Relaxed point defects in CsNdZnTe3 (Cmcm)

Each is one defect in a periodic cell, named by the atoms that it adds and removes. Nearby atoms may have rearranged, and its site needn't be the most stable one. Unless it was free, the lattice is the bulk crystal's, which may come from another functional.

Nd in place of one Te atom (Cs8Nd9Te23Zn8, charge -3, atomic moments summing to 1 μB), loosely relaxed in r2SCAN:
48
Lattice="6.7655 8.5402 0 4.5104 0 12.0174 11.2759 -8.5402 0" pbc="T T T"
Nd 4.583 -0.035 0.052
Te 15.689 -1.866 0.686
Te 7.098 -1.866 0.806
Te 8.899 6.659 0.755
Zn 11.198 -0.903 2.212
Cs 13.376 -4.402 2.523
Cs 6.694 4.246 2.739
Zn 15.758 -0.635 2.996
Zn 6.84 -0.521 3.04
Te 13.566 0.941 3.008
Cs 11.335 4.229 3.032
Zn 2.211 -0.667 3.076
Te 4.461 0.984 3.102
Te 8.966 1.161 3.076
Te 18.029 0.909 3.214
Cs 8.924 -4.553 3.326
Te 11.279 -2.103 4.824
Te 15.702 -2.318 5.099
Te 6.774 -2.117 5.226
Te 9.014 6.275 5.232
Nd 13.523 -0.176 5.95
Nd 9.118 -0.093 5.907
Nd 4.462 -0.142 6.138
Nd 17.938 -0.34 6.236
Te 6.828 1.934 6.717
Te 11.359 1.986 6.797
Te 13.381 -6.819 7.037
Te 15.765 1.733 7.219
Cs 15.722 -4.445 8.321
Cs 9.09 4.338 8.804
Te 13.33 -1.213 9.024
Te 9.112 -1.078 9.012
Zn 6.874 0.528 8.981
Zn 11.271 0.578 9.05
Cs 13.628 4.356 9.029
Te 11.423 7.501 9.123
Cs 11.437 -4.381 9.167
Te 17.807 -1.525 9.175
Zn 15.712 0.386 9.596
Zn 20.156 0.58 9.617
Te 6.928 2.098 11.104
Te 11.179 2.23 11.131
Nd 15.373 -2.248 11.314
Te 15.98 2.809 11.743
Nd 15.556 -8.107 11.945
Te 14.414 -5.181 11.87
Nd 17.945 0.329 11.869
Nd 13.725 0.592 11.983

Nd in place of one Te atom (Cs8Nd9Te23Zn8, charge +2, atomic moments summing to 0.5 μB), relaxed in r2SCAN:
48
Lattice="6.7655 8.5402 0 4.5104 0 12.0174 11.2759 -8.5402 0" pbc="T T T"
Nd 4.401 -0.071 0.071
Nd 0.071 0.004 0.057
Nd 8.593 0.302 0.239
Nd 13.986 0.641 0.253
Te 6.799 -2.124 0.818
Te 15.571 -1.947 0.779
Te 8.952 6.382 0.838
Zn 11.211 -0.871 2.381
Cs 6.645 4.165 2.996
Te 11.294 -7.593 3.068
Cs 13.6 -4.47 3.102
Cs 9.078 -4.349 3.079
Zn 2.229 -0.75 3.099
Zn 6.748 -0.735 3.107
Zn 15.737 -0.587 3.067
Te 4.471 0.864 3.067
Cs 11.219 4.127 3.087
Te 8.881 1.022 3.151
Te 13.591 1.108 3.214
Te 11.341 -2.083 4.955
Te 15.779 -2.132 5.213
Te 6.769 -2.251 5.279
Te 8.974 6.321 5.297
Nd 4.53 -0.157 6.042
Nd 9.071 -0.191 6.023
Nd 18.044 -0.078 6.035
Nd 13.502 -0.121 6.092
Te 6.826 1.919 6.742
Te 13.547 -6.537 6.758
Te 15.77 2.044 6.777
Te 11.274 1.968 6.884
Cs 15.909 -4.265 8.373
Cs 8.969 4.366 8.831
Cs 11.269 -4.209 8.857
Zn 15.822 0.652 8.914
Zn 6.757 0.637 9.029
Cs 13.517 4.281 9.048
Zn 13.771 -7.738 9.068
Te 8.986 -1.075 9.096
Zn 11.016 0.707 9.125
Te 11.283 7.52 9.104
Te 18.163 -0.881 9.222
Te 13.639 -1.077 9.285
Te 13.901 -6.066 11.143
Te 6.771 2.12 11.239
Nd 16.047 -1.668 11.333
Te 15.748 1.738 11.328
Te 11.019 2.242 11.266

Nd in place of one Te atom (Cs8Nd9Te23Zn8, charge +4, atomic moments summing to 0.4 μB), loosely relaxed in r2SCAN:
48
Lattice="6.7655 8.5402 0 4.5104 0 12.0174 11.2759 -8.5402 0" pbc="T T T"
Nd 13.39 0.19 0.009
Te 6.655 -2.19 0.816
Te 11.417 -2.173 0.755
Te 15.872 -1.846 0.936
Te 8.926 6.709 0.902
Cs 7.177 3.495 1.961
Zn 6.838 -0.756 3.02
Zn 11.266 -0.821 3.013
Te 9.091 0.785 2.965
Te 4.735 1.142 2.968
Te 13.28 1.147 3.03
Cs 13.556 -4.407 3.085
Cs 8.991 -4.331 3.068
Zn 2.893 -0.582 3.054
Zn 15.126 -0.582 3.093
Cs 11.182 4.202 3.216
Nd 6.744 6.64 3.186
Te 11.339 -2.14 5.276
Te 6.62 -2.049 5.299
Te 15.838 -1.84 5.273
Te 8.975 6.76 5.267
Nd 9.003 -0.076 5.976
Nd 4.656 0.31 6.038
Nd 13.375 0.136 6.073
Nd 18.036 0.42 6.336
Te 13.588 -6.198 6.847
Te 11.151 2.117 6.767
Te 6.908 2.249 6.787
Te 15.664 2.245 6.828
Zn 11.229 0.461 8.835
Te 13.546 -1.065 8.931
Cs 13.42 4.435 8.891
Te 8.926 -1.031 8.985
Te 4.501 -0.825 8.987
Zn 6.855 0.804 8.986
Zn 15.645 0.751 9.042
Cs 9.067 4.463 9.021
Cs 11.183 -4.097 9.146
Cs 15.878 -4.08 9.117
Te 18.055 -0.848 9.052
Zn 20.297 0.847 9.052
Te 11.359 1.942 10.965
Te 13.476 -6.284 11.307
Te 15.608 2.118 11.288
Te 6.88 2.207 11.267
Nd 15.791 -8.216 11.761
Nd 9.143 0.044 11.904
Nd 13.536 -0.24 11.98

Nd in place of one Te atom (Cs8Nd9Te23Zn8, charge -2, atomic moments summing to 0.5 μB), loosely relaxed in r2SCAN:
48
Lattice="6.7655 8.5402 0 4.5104 0 12.0174 11.2759 -8.5402 0" pbc="T T T"
Nd 4.559 0.012 0.065
Te 15.632 -1.853 0.721
Te 7.027 -1.882 0.796
Te 8.882 6.677 0.766
Zn 11.336 -0.893 2.205
Cs 13.458 -4.451 2.675
Cs 6.721 4.221 2.759
Cs 11.325 4.251 2.922
Zn 6.846 -0.564 3.046
Zn 15.763 -0.626 3.026
Te 13.558 0.971 3.024
Zn 2.205 -0.66 3.092
Te 4.478 0.973 3.117
Te 9.032 1.086 3.076
Te 18.015 0.922 3.239
Cs 8.934 -4.539 3.313
Te 11.321 -2.121 4.822
Te 15.71 -2.312 5.126
Te 6.787 -2.142 5.237
Te 9.015 6.272 5.24
Nd 9.135 -0.128 5.937
Nd 13.531 -0.173 5.959
Nd 4.479 -0.155 6.134
Nd 17.946 -0.342 6.251
Te 6.855 1.926 6.696
Te 11.363 1.968 6.801
Te 13.392 -6.817 7.034
Te 15.767 1.702 7.239
Cs 15.756 -4.466 8.307
Cs 9.103 4.339 8.813
Cs 11.349 -4.294 8.91
Te 9.089 -1.056 9.045
Zn 6.859 0.567 8.989
Cs 13.583 4.359 8.966
Te 13.342 -1.188 9.073
Zn 11.238 0.609 9.072
Te 11.423 7.52 9.134
Te 17.786 -1.518 9.285
Zn 20.206 0.595 9.581
Zn 15.751 0.413 9.665
Te 6.871 2.145 11.123
Nd 15.309 -2.35 11.245
Te 11.206 2.23 11.161
Te 15.942 2.795 11.56
Te 14.166 -5.286 11.781
Nd 18.095 0.512 11.876
Nd 15.556 -8.138 11.958
Nd 13.727 0.54 12.016

Nd in place of one Cs atom (Cs7Nd9Te24Zn8, charge +2), relaxed in r2SCAN:
48
Lattice="6.7655 8.5402 0 4.5104 0 12.0174 11.2759 -8.5402 0" pbc="T T T"
Nd 13.525 -0.108 0.02
Nd 17.943 -0.011 0.001
Te 11.239 -2.181 0.778
Te 15.806 -2.183 0.783
Te 6.742 -2.101 0.818
Te 9.058 6.411 0.825
Te 11.15 -7.561 3.022
Cs 8.96 -4.452 3.001
Cs 13.52 -4.466 3.008
Nd 4.531 -2.482 3
Zn 11.329 -0.754 3.001
Zn 15.673 -0.751 3.011
Zn 7.134 -0.554 2.977
Te 4.497 0.736 2.997
Te 13.498 0.93 3.001
Te 9.189 1.06 2.975
Cs 6.759 4.034 3.002
Zn 8.682 7.919 3.013
Te 11.236 -2.165 5.237
Te 15.803 -2.185 5.229
Te 6.759 -2.087 5.162
Te 9.066 6.404 5.186
Nd 13.528 -0.106 5.988
Nd 9.131 0.046 5.997
Nd 17.953 -0.048 6.059
Nd 4.522 0.133 6.163
Te 13.47 -6.499 6.789
Te 15.762 2.013 6.763
Te 6.809 2.089 6.798
Te 11.333 2.06 6.795
Cs 11.267 -4.219 8.962
Cs 15.755 -4.2 9.021
Te 13.522 -1.052 9.02
Te 18.046 -1.074 9.006
Te 9.011 -1.033 8.99
Zn 6.767 0.632 9.016
Zn 11.316 0.617 8.996
Zn 15.792 0.594 8.997
Zn 20.255 0.591 9.022
Cs 13.571 4.295 9.002
Te 11.291 7.492 9.029
Cs 9.042 4.323 9.077
Te 13.496 -6.509 11.233
Te 15.841 2.036 11.209
Te 6.707 2.064 11.248
Te 11.328 2.057 11.242
Nd 9.02 0.125 11.855
Nd 13.641 0.002 11.965

Nd in place of one Cs atom (Cs7Nd9Te24Zn8, charge +1, atomic moments summing to 0.5 μB), relaxed in r2SCAN:
48
Lattice="6.7655 8.5402 0 4.5104 0 12.0174 11.2759 -8.5402 0" pbc="T T T"
Nd 13.522 -0.094 0.022
Te 11.256 -2.174 0.78
Te 15.799 -2.161 0.782
Te 6.84 -2.121 0.802
Te 8.956 6.393 0.809
Nd 4.525 -2.398 2.862
Te 11.154 -7.545 3.02
Cs 13.534 -4.458 2.974
Cs 8.962 -4.445 3.002
Zn 11.323 -0.745 2.999
Zn 15.676 -0.732 3.004
Zn 7.142 -0.564 2.987
Te 4.501 0.784 3.017
Te 13.496 0.948 3.006
Te 9.186 1.061 2.997
Cs 6.757 4.041 2.984
Zn 8.67 7.912 3.023
Te 11.244 -2.172 5.226
Te 15.794 -2.185 5.216
Te 6.744 -2.093 5.167
Te 9.069 6.392 5.188
Nd 13.524 -0.093 5.993
Nd 17.979 -0.068 6.046
Nd 9.1 0.002 6.023
Nd 4.518 0.099 6.152
Te 13.479 -6.488 6.793
Te 11.317 2.049 6.793
Te 15.775 2.016 6.77
Te 6.81 2.088 6.791
Cs 11.259 -4.215 8.99
Cs 15.771 -4.214 9.043
Te 13.523 -1.057 9.017
Te 18.042 -1.073 9.009
Te 9.015 -1.035 8.994
Zn 6.786 0.633 9.021
Zn 11.303 0.618 9.008
Zn 15.778 0.586 9.002
Zn 20.257 0.593 9.022
Cs 13.557 4.301 9.013
Te 11.287 7.496 9.029
Cs 9.045 4.307 9.075
Te 13.495 -6.495 11.226
Te 15.836 2.044 11.203
Te 6.745 2.065 11.24
Te 11.305 2.061 11.238
Nd 9.026 -0.001 11.967
Nd 13.602 0.017 11.978
Nd 22.498 0.006 12.006

Nd in place of one Zn atom (Cs8Nd9Te24Zn7, charge +1), loosely relaxed in r2SCAN:
48
Lattice="6.7655 8.5402 0 4.5104 0 12.0174 11.2759 -8.5402 0" pbc="T T T"
Nd 4.461 0 0.026
Te 11.272 -2.121 0.595
Te 6.71 -2.124 0.769
Te 15.822 -2.116 0.765
Te 9.023 6.423 0.775
Te 11.347 -7.54 2.988
Cs 13.557 -4.369 2.999
Cs 9.097 -4.287 2.998
Zn 2.258 -0.666 3
Zn 6.577 -0.734 3.014
Zn 15.97 -0.708 2.997
Nd 11.286 -0.386 3.022
Te 4.449 0.989 3.017
Te 8.647 1.066 3.01
Te 13.901 1.092 3
Cs 6.699 4.239 3.003
Cs 11.253 4.159 2.994
Te 6.713 -2.145 5.24
Te 15.844 -2.094 5.249
Te 9.016 6.436 5.232
Te 11.302 -2.14 5.429
Nd 4.474 -0.021 6.025
Nd 18.095 0.015 5.979
Nd 8.877 -0.029 6.122
Nd 13.691 0.03 6.094
Te 11.264 2.008 6.648
Te 13.541 -6.432 6.784
Te 6.718 2.081 6.802
Te 15.852 2.099 6.88
Zn 11.232 0.639 8.925
Cs 9.018 4.364 8.929
Cs 15.803 -4.152 9.022
Te 8.988 -1.025 9.04
Te 13.53 -1.006 9.012
Te 18.079 -0.997 8.984
Zn 6.735 0.657 9.037
Zn 20.34 0.674 8.994
Cs 13.516 4.341 8.998
Te 11.276 7.526 9.015
Cs 11.287 -4.169 9.089
Zn 15.824 0.645 9.094
Te 11.209 2.098 11.136
Te 13.59 -6.433 11.225
Te 6.757 2.1 11.243
Te 15.78 2.033 11.358
Nd 13.375 0.027 11.932
Nd 18.178 0.008 11.902
Nd 4.546 -0.021 12.004

Zn in place of one Te atom (Cs8Nd8Te23Zn9, charge +2), relaxed in r2SCAN:
48
Lattice="6.7655 8.5402 0 4.5104 0 12.0174 11.2759 -8.5402 0" pbc="T T T"
Te 6.908 -2.097 0.73
Te 15.621 -2.055 0.753
Te 8.999 6.348 0.772
Zn 11.306 -1.56 1.089
Te 11.272 -7.61 2.996
Zn 6.746 -0.769 3.005
Zn 2.247 -0.733 2.999
Zn 15.805 -0.718 3.016
Te 4.523 0.886 2.982
Te 8.983 1.003 2.99
Te 13.553 1.016 3.007
Cs 6.712 4.149 2.997
Cs 11.274 4.16 2.978
Cs 9.007 -4.455 3.092
Cs 13.619 -4.541 3.105
Zn 11.272 -0.228 3.404
Te 11.309 -2.139 5.116
Te 6.764 -2.19 5.217
Te 15.777 -2.141 5.234
Te 8.989 6.367 5.215
Nd 4.491 -0.097 5.985
Nd 18.054 -0.045 6
Nd 8.967 -0.09 6.05
Nd 13.587 -0.037 6.084
Te 13.546 -6.488 6.736
Te 6.756 2.002 6.735
Te 11.258 2.001 6.734
Te 15.805 2.084 6.767
Cs 15.84 -4.152 8.717
Cs 8.951 4.393 8.82
Cs 11.295 -4.155 8.938
Cs 13.496 4.363 8.898
Te 9.012 -1.08 9.006
Zn 6.74 0.586 8.976
Zn 11.213 0.593 8.959
Zn 15.812 0.685 9.01
Zn 20.363 0.653 8.964
Te 11.254 7.492 9.002
Te 13.555 -0.994 9.083
Te 18.049 -0.944 9.082
Te 11.086 2.158 11.133
Te 13.738 -6.319 11.153
Te 6.777 2.022 11.199
Te 15.779 2.072 11.279
Nd 13.285 0.281 11.915
Nd 18.296 0.33 11.916
Nd 8.966 -0.105 12.013
Nd 11.325 8.459 12.011

Zn in place of one Te atom (Cs8Nd8Te23Zn9, charge -2), loosely relaxed in r2SCAN:
48
Lattice="6.7655 8.5402 0 4.5104 0 12.0174 11.2759 -8.5402 0" pbc="T T T"
Nd 4.46 -0.006 0.125
Nd 18.027 0.014 0.426
Te 15.737 -2.153 0.719
Te 11.235 -2.105 0.739
Te 6.767 -2.088 0.795
Te 9.045 6.388 0.785
Te 13.453 0.967 2.91
Zn 11.282 -7.252 3.014
Cs 8.958 -4.406 2.986
Cs 13.576 -4.371 2.976
Zn 6.748 -0.631 3.034
Zn 11.265 -0.639 2.969
Zn 16.183 -0.604 2.981
Te 9.007 0.987 2.999
Cs 6.735 4.18 3.007
Cs 11.261 4.166 3.02
Zn 8.622 7.935 3.033
Te 4.559 0.968 3.093
Te 11.244 -2.088 5.206
Te 15.738 -2.138 5.239
Te 6.781 -2.103 5.265
Te 9.052 6.376 5.28
Nd 18.036 0.007 5.592
Nd 13.548 -0.006 5.881
Nd 9.009 -0.006 6.04
Nd 4.467 -0.076 6.102
Te 13.514 -6.486 6.747
Te 15.783 2.088 6.68
Te 6.759 2.055 6.836
Te 11.262 2.078 6.791
Te 18.024 -0.933 8.832
Zn 15.793 0.662 8.914
Cs 11.281 -4.215 8.969
Cs 15.772 -4.176 9
Te 13.519 -0.982 8.966
Zn 11.269 0.639 9.017
Zn 20.285 0.667 9.011
Cs 13.508 4.386 9.016
Te 9.019 -0.985 9.062
Zn 6.745 0.667 9.1
Cs 8.989 4.424 9.064
Te 11.275 7.614 9.198
Te 11.26 2.079 11.241
Te 15.776 2.058 11.179
Te 13.525 -6.472 11.269
Te 6.739 2.089 11.332
Nd 18.063 -0.072 11.922
Nd 13.517 -0.007 11.985

Zn in place of one Te atom (Cs8Nd8Te23Zn9, charge +1, atomic moments summing to 0.4 μB), loosely relaxed in r2SCAN:
48
Lattice="6.7655 8.5402 0 4.5104 0 12.0174 11.2759 -8.5402 0" pbc="T T T"
Nd 6.782 8.452 0.007
Zn 11.311 -1.963 0.644
Te 6.925 -2.124 0.777
Te 15.615 -2.095 0.803
Te 9.002 6.355 0.795
Zn 11.281 -0.533 2.838
Te 11.276 -7.613 2.99
Zn 2.248 -0.727 3.028
Zn 6.8 -0.697 3.019
Zn 15.754 -0.666 3.032
Te 4.518 0.895 2.974
Te 8.974 1.031 2.992
Te 13.567 1.049 3.011
Cs 6.682 4.184 3.037
Cs 11.285 4.182 3.035
Cs 9.066 -4.372 3.078
Cs 13.571 -4.442 3.126
Te 11.297 -2.042 5.037
Te 6.794 -2.137 5.231
Te 15.761 -2.102 5.255
Te 8.999 6.398 5.256
Nd 4.516 -0.055 5.994
Nd 9.022 -0.016 5.974
Nd 13.524 0.012 6.009
Nd 18.038 -0.014 6.025
Te 13.548 -6.45 6.765
Te 6.755 2.055 6.767
Te 11.257 2.088 6.776
Te 15.786 2.096 6.798
Cs 15.827 -4.157 8.878
Cs 11.29 -4.19 8.974
Te 9.028 -1.023 8.985
Te 13.521 -0.975 9.046
Zn 6.762 0.626 8.984
Zn 11.244 0.648 8.979
Zn 15.778 0.648 9.005
Zn 20.334 0.666 8.979
Cs 8.966 4.348 8.961
Cs 13.522 4.332 8.986
Te 11.259 7.521 9.015
Te 18.053 -0.946 9.073
Te 13.628 -6.387 11.215
Te 6.763 2.014 11.243
Te 11.186 2.11 11.216
Te 15.779 2.09 11.242
Nd 8.998 -0.108 12.004
Nd 13.411 0.175 11.987
Nd 18.172 0.22 11.998

Zn in place of one Te atom (Cs8Nd8Te23Zn9, charge -1, atomic moments summing to 0.4 μB), loosely relaxed in r2SCAN:
48
Lattice="6.7655 8.5402 0 4.5104 0 12.0174 11.2759 -8.5402 0" pbc="T T T"
Nd 4.49 -0.003 0.088
Nd 18.01 -0.056 0.221
Te 15.707 -2.153 0.736
Te 6.769 -2.088 0.802
Te 11.24 -2.117 0.754
Te 9.056 6.439 0.817
Zn 15.908 -0.47 2.904
Te 13.437 0.987 2.921
Zn 11.252 -7.619 3.027
Cs 9.002 -4.458 3.004
Cs 13.523 -4.44 3.002
Zn 11.246 -0.651 2.976
Zn 6.774 -0.641 3.034
Zn 2.092 -0.472 3.029
Te 9.009 1.003 3.004
Cs 6.757 4.214 2.997
Cs 11.262 4.181 3.021
Te 4.575 0.994 3.072
Te 15.757 -2.064 5.134
Te 11.255 -2.096 5.207
Te 9.049 6.444 5.241
Te 6.784 -2.099 5.262
Nd 18.048 0.022 5.768
Nd 13.532 -0.003 5.918
Nd 9.016 -0.007 6.031
Nd 4.5 -0.046 6.067
Te 15.777 2.087 6.709
Te 13.542 -6.468 6.782
Te 11.26 2.081 6.784
Te 6.762 2.065 6.858
Te 18.027 -0.945 8.867
Zn 15.77 0.659 8.939
Cs 11.272 -4.196 8.979
Cs 15.774 -4.173 9.025
Te 13.516 -0.991 8.969
Zn 11.266 0.648 9.012
Zn 20.296 0.662 9.024
Cs 13.523 4.376 8.996
Te 9.014 -0.982 9.064
Zn 6.752 0.661 9.104
Cs 8.996 4.4 9.06
Te 11.278 7.571 9.142
Te 11.264 2.081 11.24
Te 15.772 2.068 11.186
Te 13.526 -6.473 11.279
Te 6.725 2.088 11.345
Nd 18.031 -0.057 11.948
Nd 13.518 -0.008 11.997

Zn in place of one Te atom (Cs8Nd8Te23Zn9, charge -3, atomic moments summing to 0.5 μB), loosely relaxed in r2SCAN:
48
Lattice="6.7655 8.5402 0 4.5104 0 12.0174 11.2759 -8.5402 0" pbc="T T T"
Nd 4.444 -0.015 0.117
Nd 18.03 0.019 0.425
Te 15.703 -2.164 0.726
Te 6.78 -2.089 0.801
Te 11.23 -2.102 0.757
Te 9.076 6.374 0.766
Te 13.421 0.984 2.935
Zn 11.283 -7.236 3.008
Cs 9.01 -4.488 2.979
Cs 13.534 -4.45 2.976
Zn 6.755 -0.625 3.034
Zn 11.251 -0.625 2.971
Zn 16.244 -0.576 2.986
Te 9 1.007 3.003
Cs 6.731 4.236 3.01
Cs 11.262 4.187 3.022
Zn 8.566 7.961 3.027
Te 4.587 0.978 3.069
Te 15.702 -2.152 5.246
Te 6.792 -2.108 5.25
Te 11.237 -2.093 5.199
Te 9.08 6.371 5.285
Nd 18.029 0.017 5.59
Nd 13.562 -0.017 5.886
Nd 9.009 -0.007 6.036
Nd 4.452 -0.063 6.082
Te 15.754 2.088 6.735
Te 13.522 -6.469 6.761
Te 6.767 2.074 6.816
Te 11.266 2.078 6.794
Te 18.01 -0.939 8.898
Zn 15.778 0.649 8.944
Cs 11.285 -4.245 8.967
Cs 15.781 -4.19 8.989
Te 13.505 -1.002 8.983
Zn 11.272 0.635 9.015
Zn 20.282 0.67 9.008
Cs 13.505 4.391 9.026
Te 9.035 -1 9.05
Zn 6.756 0.66 9.069
Cs 8.988 4.45 9.067
Te 11.285 7.61 9.13
Te 13.52 -6.458 11.25
Te 11.255 2.075 11.238
Te 15.767 2.072 11.2
Te 6.765 2.084 11.282
Nd 18.083 -0.061 11.944
Nd 13.525 -0.006 11.992

Zn in place of one Cs atom (Cs7Nd8Te24Zn9, charge +1), relaxed in r2SCAN:
48
Lattice="6.7655 8.5402 0 4.5104 0 12.0174 11.2759 -8.5402 0" pbc="T T T"
Nd 9.014 -0.101 0.01
Te 8.974 6.499 0.616
Te 15.802 -2.222 0.732
Te 11.153 -2.268 0.797
Te 6.407 -2.154 1.166
Zn 2.05 -0.595 2.795
Cs 6.972 4.108 2.84
Te 11.156 -7.592 2.977
Cs 13.468 -4.435 3.003
Zn 11.298 -0.827 3.012
Zn 15.719 -0.827 2.98
Te 13.505 0.792 2.993
Te 4.512 1.036 3.005
Te 9.257 1.062 2.991
Cs 8.76 -4.505 3.096
Zn 7.184 -0.494 3.095
Zn 4.8 -1.777 3.358
Te 9.361 6.392 4.884
Te 15.888 -2.269 5.201
Te 11.199 -2.211 5.264
Te 6.76 -1.994 5.279
Nd 13.556 -0.215 5.991
Nd 18.053 -0.124 5.965
Nd 9.141 0.079 6.037
Nd 4.552 0.242 6.094
Te 13.434 -6.479 6.78
Te 15.8 1.887 6.756
Te 11.42 2.027 6.802
Te 6.849 2.17 6.807
Cs 11.154 -4.273 8.988
Cs 15.715 -4.229 9.02
Te 13.478 -1.143 9.048
Te 18.072 -1.145 8.953
Te 9.002 -0.988 9.017
Zn 15.777 0.472 8.993
Zn 11.316 0.597 9.004
Zn 20.244 0.59 8.997
Zn 6.766 0.672 9.01
Te 11.28 7.55 8.958
Cs 9.121 4.316 9.085
Cs 13.577 4.3 9.061
Te 13.388 -6.533 11.217
Te 15.749 1.887 11.211
Te 11.314 2.01 11.25
Te 6.663 2.136 11.224
Nd 17.996 -0.2 12.008
Nd 22.451 -0.002 11.97
Nd 8.913 0.121 11.97

Zn in place of one Nd atom (Cs8Nd7Te24Zn9, charge -1), relaxed in r2SCAN:
48
Lattice="6.7655 8.5402 0 4.5104 0 12.0174 11.2759 -8.5402 0" pbc="T T T"
Nd 9.02 -0.057 0.001
Te 6.693 -2.064 0.772
Te 11.339 -2.06 0.757
Te 15.794 -2.098 0.772
Te 9.002 6.448 0.783
Cs 9.042 -4.405 2.865
Te 11.272 -7.588 2.951
Cs 13.517 -4.44 2.955
Zn 6.74 -0.677 3.013
Zn 11.298 -0.66 2.987
Zn 2.144 -0.648 3.022
Zn 15.881 -0.635 3
Te 9.009 0.964 3.001
Te 13.549 0.974 3.007
Cs 11.275 4.137 2.997
Te 4.484 0.937 3.056
Cs 6.742 4.128 3.05
Te 6.774 -2.133 5.234
Te 11.269 -2.114 5.205
Te 15.781 -2.116 5.221
Te 9.02 6.407 5.246
Nd 18.043 0.007 5.935
Nd 9.016 -0.03 6.01
Nd 13.539 -0.032 5.984
Nd 4.501 -0.058 6.072
Te 13.538 -6.485 6.779
Te 6.761 2.045 6.77
Te 11.273 2.058 6.771
Te 15.776 2.066 6.784
Cs 13.533 4.386 8.945
Cs 11.273 -4.194 9.022
Te 9.029 -0.989 9.027
Te 13.531 -1.02 9.005
Te 18.021 -0.994 9.001
Zn 11.292 0.635 9.012
Zn 15.784 0.638 9.01
Cs 9.023 4.385 8.962
Cs 15.793 -4.224 9.075
Zn 6.787 0.734 9.096
Zn 20.247 0.718 9.077
Te 11.282 7.628 9.171
Te 13.496 -6.382 11.237
Te 11.336 2.103 11.218
Te 15.723 2.097 11.227
Te 6.838 2.196 11.238
Zn 11.27 7.202 11.782
Nd 18.109 0.14 11.943
Nd 8.958 0.153 11.98
